Relaxed structures from a DFT study of these cases:
- a single Ru adatom on bare WC(0001), ending in W
- a 2-atom Ru cluster on bare WC(0001), ending in W
- a 3-atom Ru cluster on bare WC(0001), ending in W
- a 4-atom Ru cluster on bare WC(0001), ending in W
- a 5-atom Ru cluster on bare WC(0001), ending in W
- a 6-atom Ru cluster on bare WC(0001), ending in W

They can include metastable forms and reference structures, such as a clean host or a free molecule. Learned potentials proposed many of the starting structures, and made any amorphous part.

A slab (C36Ru4W48, net moment 2.9 μB), relaxed in r2SCAN+rVV10 with the first 36 atoms held:
88
Lattice="10.0706 0 0 -5.0353 8.7213 0 0 0 27" pbc="T T F"
W 0 0 2
W 5.035 0 2
W 2.518 1.454 2
W 7.553 1.454 2
W 0 2.907 2
W 5.035 2.907 2
W -2.518 4.361 2
W 2.518 4.361 2
W 0 5.814 2
W 5.035 5.814 2
W -2.518 7.268 2
W 2.518 7.268 2
C 1.678 0 3.416
C 6.714 0 3.416
C -0.839 1.454 3.416
C 4.196 1.454 3.416
C 1.678 2.907 3.416
C 6.714 2.907 3.416
C -0.839 4.361 3.416
C 4.196 4.361 3.416
C -3.357 5.814 3.416
C 1.678 5.814 3.416
C -0.839 7.268 3.416
C 4.196 7.268 3.416
W 0 0 4.833
W 5.035 0 4.833
W 2.518 1.454 4.833
W 7.553 1.454 4.833
W 0 2.907 4.833
W 5.035 2.907 4.833
W -2.518 4.361 4.833
W 2.518 4.361 4.833
W 0 5.814 4.833
W 5.035 5.814 4.833
W -2.518 7.268 4.833
W 2.518 7.268 4.833
C 1.679 0.001 6.25
C -0.839 1.454 6.25
C 1.68 2.907 6.25
C -0.84 4.36 6.25
C 4.196 4.361 6.25
C -3.357 5.813 6.25
C 1.678 5.815 6.25
C -0.84 7.267 6.25
C 4.195 7.268 6.25
C 6.713 0 6.253
C 4.197 1.454 6.253
C 6.713 2.907 6.253
W 0.005 0.002 7.665
W 2.518 1.453 7.668
W 7.555 1.454 7.676
W 0.006 2.905 7.665
W 5.034 2.909 7.676
W 2.517 4.367 7.665
W 7.552 4.36 7.668
W -0.005 5.81 7.665
W 5.031 5.818 7.665
W -2.519 7.262 7.665
W 2.517 7.268 7.668
W -0.001 8.72 7.676
C -0.819 1.454 9.081
C 4.187 1.454 9.1
C 1.677 2.917 9.093
C 6.717 2.913 9.1
C -0.831 4.356 9.093
C 4.186 4.378 9.081
C 1.67 5.808 9.093
C 6.706 5.82 9.093
C -0.849 7.25 9.082
C 4.205 7.272 9.093
C -3.358 8.711 9.093
C 1.683 8.714 9.1
W 2.502 1.454 10.47
W 7.613 1.454 10.514
W 0.009 2.919 10.455
W 5.005 2.959 10.514
W -2.51 4.374 10.47
W 2.503 4.363 10.454
W 0.005 5.801 10.454
W 5.041 5.828 10.455
W -2.532 7.266 10.454
W 2.525 7.254 10.47
W -5.026 8.71 10.454
W -0.03 8.67 10.513
Ru 6.639 0.13 12.412
Ru 4.346 1.454 12.412
Ru 6.639 2.779 12.411
Ru 5.875 1.456 14.422

A slab (C36Ru4W48), relaxed in RPBE with the first 36 atoms held:
88
Lattice="10.0706 0 0 -5.0353 8.7213 0 0 0 27" pbc="T T F"
W 0 0 2
W 5.035 0 2
W 2.518 1.454 2
W 7.553 1.454 2
W 0 2.907 2
W 5.035 2.907 2
W -2.518 4.361 2
W 2.518 4.361 2
W 0 5.814 2
W 5.035 5.814 2
W -2.518 7.268 2
W 2.518 7.268 2
C 1.678 0 3.416
C 6.714 0 3.416
C -0.839 1.454 3.416
C 4.196 1.454 3.416
C 1.678 2.907 3.416
C 6.714 2.907 3.416
C -0.839 4.361 3.416
C 4.196 4.361 3.416
C -3.357 5.814 3.416
C 1.678 5.814 3.416
C -0.839 7.268 3.416
C 4.196 7.268 3.416
W 0 0 4.833
W 5.035 0 4.833
W 2.518 1.454 4.833
W 7.553 1.454 4.833
W 0 2.907 4.833
W 5.035 2.907 4.833
W -2.518 4.361 4.833
W 2.518 4.361 4.833
W 0 5.814 4.833
W 5.035 5.814 4.833
W -2.518 7.268 4.833
W 2.518 7.268 4.833
C 6.714 0 6.268
C 4.194 1.45 6.269
C -0.839 1.454 6.268
C 1.678 2.907 6.268
C 6.716 2.907 6.266
C -0.837 4.361 6.268
C 4.194 4.363 6.267
C -3.356 5.816 6.271
C 1.678 5.815 6.268
C -0.841 7.267 6.269
C 4.195 7.27 6.268
C -3.357 8.72 6.27
W 0 0.002 7.701
W 2.515 1.448 7.707
W 7.557 1.452 7.703
W 0.005 2.911 7.701
W 5.034 2.906 7.698
W -2.512 4.362 7.706
W 2.514 4.363 7.703
W 0.002 5.815 7.701
W 5.033 5.819 7.706
W -2.518 7.267 7.714
W 2.518 7.275 7.701
W -0.003 8.716 7.707
C 4.189 1.441 9.144
C -0.832 1.459 9.148
C 1.678 2.906 9.142
C 6.725 2.906 9.127
C -0.82 4.365 9.136
C 4.19 4.37 9.127
C 1.679 5.823 9.148
C 4.191 7.287 9.137
C 1.678 8.72 9.142
C -3.351 5.824 9.153
C -0.84 7.263 9.151
C -3.361 8.718 9.151
W -0.003 0.013 10.517
W 0.021 2.908 10.52
W 5.033 2.903 10.525
W 0.012 5.818 10.517
W 2.508 7.286 10.52
W 2.504 1.45 10.571
W 7.574 1.446 10.551
W -2.495 4.349 10.567
W 2.5 4.375 10.551
W 5.013 5.828 10.567
W -2.52 7.263 10.574
W 0.003 8.708 10.571
Ru 4.194 1.45 12.461
Ru 6.655 2.935 12.496
Ru 4.249 4.324 12.496
Ru 6.572 5.568 12.532

A slab (C36Ru4W48), relaxed in PBEsol with the first 36 atoms held:
88
Lattice="10.0706 0 0 -5.0353 8.7213 0 0 0 27" pbc="T T F"
W 0 0 2
W 5.035 0 2
W 2.518 1.454 2
W 7.553 1.454 2
W 0 2.907 2
W 5.035 2.907 2
W -2.518 4.361 2
W 2.518 4.361 2
W 0 5.814 2
W 5.035 5.814 2
W -2.518 7.268 2
W 2.518 7.268 2
C 1.678 0 3.416
C 6.714 0 3.416
C -0.839 1.454 3.416
C 4.196 1.454 3.416
C 1.678 2.907 3.416
C 6.714 2.907 3.416
C -0.839 4.361 3.416
C 4.196 4.361 3.416
C -3.357 5.814 3.416
C 1.678 5.814 3.416
C -0.839 7.268 3.416
C 4.196 7.268 3.416
W 0 0 4.833
W 5.035 0 4.833
W 2.518 1.454 4.833
W 7.553 1.454 4.833
W 0 2.907 4.833
W 5.035 2.907 4.833
W -2.518 4.361 4.833
W 2.518 4.361 4.833
W 0 5.814 4.833
W 5.035 5.814 4.833
W -2.518 7.268 4.833
W 2.518 7.268 4.833
C 6.713 0 6.244
C 4.193 1.448 6.244
C -0.838 1.454 6.244
C 1.678 2.907 6.245
C 6.718 2.907 6.242
C -0.836 4.36 6.244
C 4.193 4.364 6.242
C -3.356 5.816 6.247
C 1.678 5.815 6.244
C -0.841 7.267 6.246
C 4.194 7.271 6.244
C -3.357 8.72 6.246
W 5.034 2.906 7.647
W -0.001 0.003 7.66
W 2.514 1.447 7.663
W 7.558 1.451 7.66
W 0.007 2.911 7.659
W -2.51 4.362 7.66
W 2.513 4.363 7.66
W 0.002 5.815 7.66
W 5.032 5.822 7.66
W -2.518 7.267 7.671
W 2.517 7.276 7.659
W -0.004 8.714 7.663
C 6.712 0 9.08
C 4.187 1.438 9.072
C -0.831 1.459 9.087
C 1.679 2.905 9.08
C 6.728 2.905 9.054
C -0.816 4.365 9.073
C 4.187 4.372 9.054
C -3.35 5.826 9.085
C 1.679 5.824 9.087
C -0.841 7.26 9.09
C 4.188 7.29 9.073
C -3.362 8.716 9.09
W -0.003 0.013 10.436
W 0.022 2.906 10.437
W 5.034 2.905 10.419
W 0.013 5.819 10.436
W 2.506 7.287 10.437
W 2.509 1.45 10.484
W 7.57 1.449 10.467
W -2.495 4.345 10.475
W 2.504 4.373 10.467
W 5.01 5.826 10.475
W -2.523 7.258 10.49
W 0.001 8.712 10.484
Ru 4.219 1.494 12.325
Ru 6.626 2.953 12.358
Ru 4.279 4.308 12.358
Ru 6.554 5.538 12.398

A slab (C36Ru4W48, net moment 2.4 μB), relaxed in RPBE with the first 36 atoms held:
88
Lattice="10.0706 0 0 -5.0353 8.7213 0 0 0 27" pbc="T T F"
W 0 0 2
W 5.035 0 2
W 2.518 1.454 2
W 7.553 1.454 2
W 0 2.907 2
W 5.035 2.907 2
W -2.518 4.361 2
W 2.518 4.361 2
W 0 5.814 2
W 5.035 5.814 2
W -2.518 7.268 2
W 2.518 7.268 2
C 1.678 0 3.416
C 6.714 0 3.416
C -0.839 1.454 3.416
C 4.196 1.454 3.416
C 1.678 2.907 3.416
C 6.714 2.907 3.416
C -0.839 4.361 3.416
C 4.196 4.361 3.416
C -3.357 5.814 3.416
C 1.678 5.814 3.416
C -0.839 7.268 3.416
C 4.196 7.268 3.416
W 0 0 4.833
W 5.035 0 4.833
W 2.518 1.454 4.833
W 7.553 1.454 4.833
W 0 2.907 4.833
W 5.035 2.907 4.833
W -2.518 4.361 4.833
W 2.518 4.361 4.833
W 0 5.814 4.833
W 5.035 5.814 4.833
W -2.518 7.268 4.833
W 2.518 7.268 4.833
C 1.679 0.001 6.268
C 6.713 0.001 6.271
C -0.839 1.454 6.268
C 4.197 1.454 6.271
C 1.679 2.906 6.268
C 6.713 2.907 6.271
C -0.841 4.361 6.268
C 4.196 4.361 6.268
C -3.357 5.813 6.268
C 1.679 5.816 6.268
C -0.839 7.268 6.268
C 4.195 7.268 6.268
W 0.005 0.003 7.7
W 2.518 1.454 7.704
W 7.556 1.454 7.713
W 0.005 2.905 7.7
W 5.034 2.91 7.713
W -2.518 4.36 7.704
W 2.517 4.366 7.7
W -0.005 5.811 7.7
W 5.031 5.817 7.7
W -2.518 7.263 7.7
W 2.517 7.268 7.704
W -0.001 8.719 7.713
C -0.821 1.454 9.136
C 1.676 2.916 9.143
C -0.83 4.358 9.143
C 4.187 4.377 9.136
C 1.672 5.808 9.143
C 6.707 5.821 9.143
C -0.848 7.252 9.136
C 4.205 7.27 9.143
C -3.359 8.713 9.143
C 4.188 1.454 9.152
C 6.718 2.914 9.152
C 1.683 8.714 9.152
W 2.499 1.454 10.539
W 0.008 2.92 10.52
W -2.509 4.376 10.538
W 2.503 4.361 10.52
W 0.007 5.801 10.52
W 5.042 5.827 10.52
W -2.532 7.267 10.52
W 2.527 7.252 10.539
W -5.028 8.709 10.52
W 7.602 1.454 10.585
W 5.011 2.95 10.585
W -0.024 8.679 10.585
Ru 6.643 0.123 12.528
Ru 4.338 1.454 12.528
Ru 6.643 2.784 12.528
Ru 5.875 1.454 14.554

A slab (C36Ru4W48, net moment 1.9 μB), relaxed in PBEsol with the first 36 atoms held:
88
Lattice="10.0706 0 0 -5.0353 8.7213 0 0 0 27" pbc="T T F"
W 0 0 2
W 5.035 0 2
W 2.518 1.454 2
W 7.553 1.454 2
W 0 2.907 2
W 5.035 2.907 2
W -2.518 4.361 2
W 2.518 4.361 2
W 0 5.814 2
W 5.035 5.814 2
W -2.518 7.268 2
W 2.518 7.268 2
C 1.678 0 3.416
C 6.714 0 3.416
C -0.839 1.454 3.416
C 4.196 1.454 3.416
C 1.678 2.907 3.416
C 6.714 2.907 3.416
C -0.839 4.361 3.416
C 4.196 4.361 3.416
C -3.357 5.814 3.416
C 1.678 5.814 3.416
C -0.839 7.268 3.416
C 4.196 7.268 3.416
W 0 0 4.833
W 5.035 0 4.833
W 2.518 1.454 4.833
W 7.553 1.454 4.833
W 0 2.907 4.833
W 5.035 2.907 4.833
W -2.518 4.361 4.833
W 2.518 4.361 4.833
W 0 5.814 4.833
W 5.035 5.814 4.833
W -2.518 7.268 4.833
W 2.518 7.268 4.833
C 1.679 0.001 6.244
C 6.714 0 6.247
C -0.838 1.454 6.244
C 4.196 1.454 6.247
C 1.679 2.907 6.244
C 6.714 2.907 6.247
C -0.84 4.361 6.244
C 4.196 4.361 6.244
C -3.357 5.814 6.244
C 1.679 5.815 6.244
C -0.84 7.267 6.244
C 4.195 7.268 6.244
W 0.006 0.002 7.658
W 2.517 1.454 7.66
W 7.555 1.454 7.667
W 0.006 2.905 7.658
W 5.034 2.909 7.667
W -2.518 4.361 7.66
W 2.517 4.367 7.658
W -0.005 5.81 7.658
W 5.03 5.818 7.658
W -2.519 7.262 7.658
W 2.518 7.268 7.66
W -0.001 8.719 7.667
C -0.817 1.454 9.07
C 4.184 1.454 9.084
C 1.677 2.914 9.08
C 6.719 2.917 9.084
C -0.832 4.359 9.08
C 4.185 4.38 9.07
C 1.673 5.809 9.08
C 6.708 5.819 9.08
C -0.85 7.248 9.07
C 4.203 7.27 9.08
C -3.359 8.714 9.08
C 1.684 8.712 9.084
W 0.007 2.922 10.436
W 2.501 4.359 10.436
W 0.009 5.801 10.435
W 5.045 5.828 10.436
W -2.534 7.269 10.436
W 5.042 8.706 10.436
W 2.502 1.454 10.459
W 7.606 1.454 10.488
W 5.009 2.953 10.488
W -2.51 4.374 10.459
W 2.525 7.255 10.459
W -0.026 8.676 10.488
Ru 6.631 0.143 12.386
Ru 4.362 1.454 12.386
Ru 6.631 2.764 12.386
Ru 5.875 1.454 14.336

A slab (C36Ru5W48), relaxed in r2SCAN+rVV10 with the first 36 atoms held:
89
Lattice="10.0706 0 0 -5.0353 8.7213 0 0 0 27" pbc="T T F"
W 0 0 2
W 5.035 0 2
W 2.518 1.454 2
W 7.553 1.454 2
W 0 2.907 2
W 5.035 2.907 2
W -2.518 4.361 2
W 2.518 4.361 2
W 0 5.814 2
W 5.035 5.814 2
W -2.518 7.268 2
W 2.518 7.268 2
C 1.678 0 3.416
C 6.714 0 3.416
C -0.839 1.454 3.416
C 4.196 1.454 3.416
C 1.678 2.907 3.416
C 6.714 2.907 3.416
C -0.839 4.361 3.416
C 4.196 4.361 3.416
C -3.357 5.814 3.416
C 1.678 5.814 3.416
C -0.839 7.268 3.416
C 4.196 7.268 3.416
W 0 0 4.833
W 5.035 0 4.833
W 2.518 1.454 4.833
W 7.553 1.454 4.833
W 0 2.907 4.833
W 5.035 2.907 4.833
W -2.518 4.361 4.833
W 2.518 4.361 4.833
W 0 5.814 4.833
W 5.035 5.814 4.833
W -2.518 7.268 4.833
W 2.518 7.268 4.833
C 6.713 0.004 6.249
C 4.194 1.452 6.249
C 1.678 2.905 6.249
C -0.836 4.362 6.249
C 4.195 4.358 6.245
C -3.352 5.815 6.247
C 4.194 7.272 6.247
C 1.678 0 6.252
C 9.23 1.454 6.251
C 6.714 2.906 6.252
C 1.677 5.814 6.252
C -0.838 7.266 6.251
W -0.002 0.005 7.671
W 5.033 0.001 7.669
W 2.514 1.447 7.666
W 7.549 1.456 7.674
W 0.002 2.906 7.669
W 5.033 2.903 7.667
W -2.508 4.361 7.668
W 2.515 4.357 7.667
W 0.004 5.812 7.674
W 5.036 5.815 7.659
W -2.512 7.269 7.671
W 2.513 7.276 7.668
C 6.697 0.02 9.088
C 4.185 1.438 9.088
C -0.842 1.461 9.102
C 1.67 2.89 9.088
C 6.721 2.906 9.096
C -0.814 4.356 9.088
C 4.192 4.354 9.054
C -3.341 5.816 9.072
C 1.674 5.82 9.096
C -0.832 7.269 9.102
C 4.19 7.282 9.072
C -3.36 8.717 9.095
W 2.501 1.425 10.449
W 5.036 5.815 10.444
W 5.017 0.006 10.457
W 10.053 0.007 10.492
W 7.545 1.481 10.495
W 0.014 2.894 10.457
W 5.019 2.895 10.498
W 2.514 4.341 10.498
W -2.493 4.37 10.496
W 0.028 5.821 10.495
W -2.502 7.256 10.492
W 2.513 7.293 10.496
Ru 6.573 3.124 12.415
Ru 4.243 4.443 12.403
Ru 6.65 5.742 12.391
Ru 1.936 5.801 12.415
Ru 4.165 7.177 12.391

A slab (C36Ru5W48), relaxed in r2SCAN+rVV10 with the first 36 atoms held:
89
Lattice="10.0706 0 0 -5.0353 8.7213 0 0 0 27" pbc="T T F"
W 0 0 2
W 5.035 0 2
W 2.518 1.454 2
W 7.553 1.454 2
W 0 2.907 2
W 5.035 2.907 2
W -2.518 4.361 2
W 2.518 4.361 2
W 0 5.814 2
W 5.035 5.814 2
W -2.518 7.268 2
W 2.518 7.268 2
C 1.678 0 3.416
C 6.714 0 3.416
C -0.839 1.454 3.416
C 4.196 1.454 3.416
C 1.678 2.907 3.416
C 6.714 2.907 3.416
C -0.839 4.361 3.416
C 4.196 4.361 3.416
C -3.357 5.814 3.416
C 1.678 5.814 3.416
C -0.839 7.268 3.416
C 4.196 7.268 3.416
W 0 0 4.833
W 5.035 0 4.833
W 2.518 1.454 4.833
W 7.553 1.454 4.833
W 0 2.907 4.833
W 5.035 2.907 4.833
W -2.518 4.361 4.833
W 2.518 4.361 4.833
W 0 5.814 4.833
W 5.035 5.814 4.833
W -2.518 7.268 4.833
W 2.518 7.268 4.833
C -0.834 1.454 6.247
C 1.682 2.906 6.25
C 6.712 2.91 6.245
C 4.196 4.363 6.249
C 6.711 5.816 6.249
C -0.84 7.264 6.25
C 1.676 8.717 6.247
C 1.679 0.001 6.251
C 4.195 1.454 6.253
C -0.839 4.362 6.252
C 1.677 5.814 6.251
C 4.196 7.269 6.252
W 0.006 0 7.671
W 2.521 1.456 7.675
W 7.553 1.453 7.659
W 0.01 2.907 7.669
W 5.033 2.911 7.667
W -2.52 4.365 7.667
W 2.519 4.362 7.669
W -0.004 5.812 7.675
W 5.032 5.821 7.666
W -2.52 7.267 7.669
W 2.515 7.263 7.671
W -0.005 8.713 7.669
C 4.191 1.448 9.097
C -0.824 1.452 9.072
C 1.703 2.911 9.089
C 6.709 2.915 9.053
C -0.832 4.362 9.096
C 4.187 4.378 9.088
C 1.675 5.807 9.103
C 6.703 5.831 9.088
C -0.855 7.248 9.089
C 4.193 7.272 9.095
C -3.349 8.72 9.103
C 1.673 8.707 9.072
W 7.553 1.454 10.443
W 5.019 5.843 10.449
W 0.016 0.011 10.493
W 2.546 1.447 10.497
W 0.024 2.896 10.496
W 5.032 2.928 10.498
W 2.53 4.373 10.457
W 7.536 4.374 10.499
W -0.008 5.786 10.497
W -2.535 7.263 10.457
W 2.5 7.26 10.493
W -0.002 8.695 10.496
Ru 6.686 0.093 12.392
Ru 4.461 1.465 12.418
Ru 9.165 1.524 12.392
Ru 6.76 2.827 12.402
Ru -0.981 4.137 12.418

A slab (C36Ru5W48, net moment 3.3 μB), relaxed in r2SCAN+rVV10 with the first 36 atoms held:
89
Lattice="10.0706 0 0 -5.0353 8.7213 0 0 0 27" pbc="T T F"
W 0 0 2
W 5.035 0 2
W 2.518 1.454 2
W 7.553 1.454 2
W 0 2.907 2
W 5.035 2.907 2
W -2.518 4.361 2
W 2.518 4.361 2
W 0 5.814 2
W 5.035 5.814 2
W -2.518 7.268 2
W 2.518 7.268 2
C 1.678 0 3.416
C 6.714 0 3.416
C -0.839 1.454 3.416
C 4.196 1.454 3.416
C 1.678 2.907 3.416
C 6.714 2.907 3.416
C -0.839 4.361 3.416
C 4.196 4.361 3.416
C -3.357 5.814 3.416
C 1.678 5.814 3.416
C -0.839 7.268 3.416
C 4.196 7.268 3.416
W 0 0 4.833
W 5.035 0 4.833
W 2.518 1.454 4.833
W 7.553 1.454 4.833
W 0 2.907 4.833
W 5.035 2.907 4.833
W -2.518 4.361 4.833
W 2.518 4.361 4.833
W 0 5.814 4.833
W 5.035 5.814 4.833
W -2.518 7.268 4.833
W 2.518 7.268 4.833
C 1.68 0.001 6.253
C 6.714 0.003 6.25
C -0.838 1.452 6.254
C 4.195 1.456 6.252
C 1.678 2.907 6.258
C 6.712 2.906 6.254
C -0.842 4.356 6.253
C 4.196 4.361 6.258
C -3.356 5.813 6.254
C 1.681 5.809 6.253
C -0.842 7.269 6.25
C 4.202 7.267 6.253
W 0.008 0.001 7.667
W 5.03 0.01 7.667
W 2.516 1.459 7.671
W 7.55 1.454 7.669
W -0.004 2.9 7.673
W 5.031 2.911 7.671
W 2.519 4.359 7.676
W 7.548 4.354 7.667
W -0.004 5.811 7.657
W 5.044 5.814 7.673
W -2.517 7.27 7.668
W 2.523 7.269 7.657
C 1.685 0.012 9.106
C 6.702 0.026 9.074
C 9.227 1.437 9.101
C 4.191 1.462 9.098
C 1.668 2.903 9.112
C 6.701 2.907 9.106
C -0.858 4.333 9.085
C 4.206 4.368 9.111
C -3.34 5.81 9.1
C 1.683 5.808 9.087
C -0.856 7.292 9.074
C 4.23 7.27 9.085
W -0.043 5.769 10.438
W 2.578 7.282 10.438
W 0.025 0.014 10.46
W 5.033 0.004 10.5
W 2.512 1.455 10.462
W 7.553 1.457 10.488
W -0.007 2.885 10.496
W 5.037 2.913 10.462
W 7.529 4.346 10.459
W 2.516 4.364 10.516
W 5.059 5.808 10.495
W -2.52 7.27 10.487
Ru 0.763 4.837 12.471
Ru 2.982 6.119 12.472
Ru -0.552 7.114 12.458
Ru 1.667 8.397 12.458
Ru 1.23 6.593 14.247

A slab (C36Ru5W48), relaxed in RPBE with the first 36 atoms held:
89
Lattice="10.0706 0 0 -5.0353 8.7213 0 0 0 27" pbc="T T F"
W 0 0 2
W 5.035 0 2
W 2.518 1.454 2
W 7.553 1.454 2
W 0 2.907 2
W 5.035 2.907 2
W -2.518 4.361 2
W 2.518 4.361 2
W 0 5.814 2
W 5.035 5.814 2
W -2.518 7.268 2
W 2.518 7.268 2
C 1.678 0 3.416
C 6.714 0 3.416
C -0.839 1.454 3.416
C 4.196 1.454 3.416
C 1.678 2.907 3.416
C 6.714 2.907 3.416
C -0.839 4.361 3.416
C 4.196 4.361 3.416
C -3.357 5.814 3.416
C 1.678 5.814 3.416
C -0.839 7.268 3.416
C 4.196 7.268 3.416
W 0 0 4.833
W 5.035 0 4.833
W 2.518 1.454 4.833
W 7.553 1.454 4.833
W 0 2.907 4.833
W 5.035 2.907 4.833
W -2.518 4.361 4.833
W 2.518 4.361 4.833
W 0 5.814 4.833
W 5.035 5.814 4.833
W -2.518 7.268 4.833
W 2.518 7.268 4.833
C 1.679 0.001 6.269
C -0.836 1.454 6.266
C 4.195 1.454 6.271
C 1.681 2.906 6.267
C 6.713 2.909 6.263
C -0.839 4.361 6.271
C 4.196 4.363 6.267
C 1.678 5.815 6.269
C 6.712 5.816 6.267
C -0.84 7.265 6.267
C 4.196 7.269 6.27
C 1.676 8.719 6.266
W 0.005 0 7.705
W 2.521 1.456 7.708
W 7.553 1.453 7.699
W 0.008 2.907 7.705
W 5.033 2.911 7.703
W -2.52 4.364 7.703
W 2.519 4.362 7.703
W -0.004 5.813 7.708
W 5.032 5.82 7.699
W -2.519 7.267 7.703
W 2.516 7.264 7.705
W -0.004 8.714 7.705
C 4.192 1.448 9.148
C -0.827 1.452 9.13
C 1.699 2.91 9.14
C 6.709 2.915 9.111
C -0.832 4.362 9.148
C 4.188 4.376 9.139
C -3.366 5.829 9.138
C -0.852 7.251 9.14
C 4.194 7.272 9.143
C 1.674 8.71 9.13
C 1.677 5.808 9.15
C -3.351 8.719 9.15
W 7.551 1.458 10.522
W 2.53 4.373 10.521
W 5.02 5.841 10.511
W -2.535 7.263 10.521
W 0.017 0.007 10.561
W 2.541 1.446 10.563
W 0.026 2.897 10.567
W 5.028 2.929 10.57
W 7.537 4.378 10.57
W -0.005 5.79 10.563
W 2.503 7.256 10.561
W -0.004 8.694 10.567
Ru 6.696 0.062 12.495
Ru 4.414 1.461 12.517
Ru 9.186 1.5 12.495
Ru 6.744 2.855 12.511
Ru -0.954 4.176 12.517

A slab (C36Ru5W48), relaxed in PBEsol with the first 36 atoms held:
89
Lattice="10.0706 0 0 -5.0353 8.7213 0 0 0 27" pbc="T T F"
W 0 0 2
W 5.035 0 2
W 2.518 1.454 2
W 7.553 1.454 2
W 0 2.907 2
W 5.035 2.907 2
W -2.518 4.361 2
W 2.518 4.361 2
W 0 5.814 2
W 5.035 5.814 2
W -2.518 7.268 2
W 2.518 7.268 2
C 1.678 0 3.416
C 6.714 0 3.416
C -0.839 1.454 3.416
C 4.196 1.454 3.416
C 1.678 2.907 3.416
C 6.714 2.907 3.416
C -0.839 4.361 3.416
C 4.196 4.361 3.416
C -3.357 5.814 3.416
C 1.678 5.814 3.416
C -0.839 7.268 3.416
C 4.196 7.268 3.416
W 0 0 4.833
W 5.035 0 4.833
W 2.518 1.454 4.833
W 7.553 1.454 4.833
W 0 2.907 4.833
W 5.035 2.907 4.833
W -2.518 4.361 4.833
W 2.518 4.361 4.833
W 0 5.814 4.833
W 5.035 5.814 4.833
W -2.518 7.268 4.833
W 2.518 7.268 4.833
C 1.679 0.001 6.245
C -0.834 1.454 6.242
C 4.194 1.453 6.247
C 1.682 2.906 6.244
C 6.712 2.91 6.238
C -0.838 4.362 6.246
C 4.195 4.364 6.243
C -3.359 5.816 6.243
C 1.677 5.814 6.245
C -0.84 7.264 6.244
C 4.196 7.269 6.246
C 1.676 8.717 6.241
W 7.554 1.452 7.649
W 2.521 1.456 7.667
W 0.01 2.907 7.66
W 5.032 2.911 7.657
W -2.519 4.366 7.657
W 2.519 4.362 7.661
W -0.004 5.812 7.667
W 5.031 5.821 7.658
W -2.52 7.268 7.661
W 2.516 7.262 7.662
W -5.029 8.72 7.662
W -0.005 8.712 7.66
C 6.708 2.917 9.036
C 1.686 0 9.091
C -0.822 1.45 9.058
C 4.191 1.448 9.081
C 1.704 2.91 9.079
C -0.832 4.362 9.081
C 4.186 4.379 9.075
C -3.368 5.832 9.075
C 1.675 5.807 9.091
C -0.854 7.247 9.079
C 4.193 7.273 9.082
C 1.673 8.705 9.058
W 7.552 1.456 10.419
W 2.53 4.374 10.44
W 5.019 5.842 10.43
W -2.535 7.264 10.44
W 0.015 0.01 10.477
W 2.548 1.446 10.481
W 0.023 2.894 10.478
W 5.033 2.931 10.478
W 7.534 4.375 10.478
W -0.009 5.784 10.481
W 2.502 7.26 10.477
W 0 8.695 10.478
Ru 6.698 0.101 12.362
Ru 4.463 1.468 12.388
Ru 9.151 1.518 12.362
Ru 6.759 2.829 12.374
Ru -0.985 4.136 12.388

A slab (C36Ru5W48, net moment 2 μB), relaxed in RPBE with the first 36 atoms held:
89
Lattice="10.0706 0 0 -5.0353 8.7213 0 0 0 27" pbc="T T F"
W 0 0 2
W 5.035 0 2
W 2.518 1.454 2
W 7.553 1.454 2
W 0 2.907 2
W 5.035 2.907 2
W -2.518 4.361 2
W 2.518 4.361 2
W 0 5.814 2
W 5.035 5.814 2
W -2.518 7.268 2
W 2.518 7.268 2
C 1.678 0 3.416
C 6.714 0 3.416
C -0.839 1.454 3.416
C 4.196 1.454 3.416
C 1.678 2.907 3.416
C 6.714 2.907 3.416
C -0.839 4.361 3.416
C 4.196 4.361 3.416
C -3.357 5.814 3.416
C 1.678 5.814 3.416
C -0.839 7.268 3.416
C 4.196 7.268 3.416
W 0 0 4.833
W 5.035 0 4.833
W 2.518 1.454 4.833
W 7.553 1.454 4.833
W 0 2.907 4.833
W 5.035 2.907 4.833
W -2.518 4.361 4.833
W 2.518 4.361 4.833
W 0 5.814 4.833
W 5.035 5.814 4.833
W -2.518 7.268 4.833
W 2.518 7.268 4.833
C 1.68 0.001 6.27
C 6.714 0.002 6.267
C -0.838 1.452 6.27
C 4.195 1.455 6.269
C 1.679 2.907 6.274
C 6.712 2.906 6.27
C -0.841 4.357 6.269
C 4.196 4.361 6.274
C -3.356 5.813 6.27
C 1.681 5.811 6.271
C -0.841 7.268 6.267
C 4.2 7.268 6.27
W 0.006 0 7.702
W 5.031 0.008 7.704
W 2.517 1.459 7.705
W 7.55 1.454 7.703
W -0.005 2.901 7.706
W 5.031 2.911 7.705
W 2.518 4.361 7.712
W 7.55 4.355 7.702
W -0.002 5.811 7.699
W 5.043 5.815 7.706
W -2.516 7.271 7.703
W 2.522 7.268 7.699
C 6.703 0.023 9.131
C 9.227 1.44 9.149
C 4.191 1.462 9.146
C -0.854 4.335 9.135
C -3.342 5.811 9.149
C 1.683 5.806 9.146
C -0.854 7.289 9.131
C 4.226 7.268 9.135
C 1.684 0.007 9.154
C 1.668 2.904 9.159
C 6.705 2.906 9.154
C 4.204 4.368 9.159
W 0.022 0.016 10.523
W 2.511 1.455 10.525
W 5.037 2.913 10.525
W 7.528 4.349 10.523
W -0.043 5.766 10.526
W 2.581 7.281 10.526
W 5.029 0.011 10.569
W 7.555 1.46 10.556
W 0 2.884 10.553
W 2.518 4.36 10.587
W 5.055 5.803 10.553
W -2.524 7.269 10.555
Ru 0.764 4.869 12.627
Ru 2.954 6.133 12.627
Ru -0.575 7.123 12.562
Ru 1.672 8.42 12.562
Ru 1.194 6.653 14.377
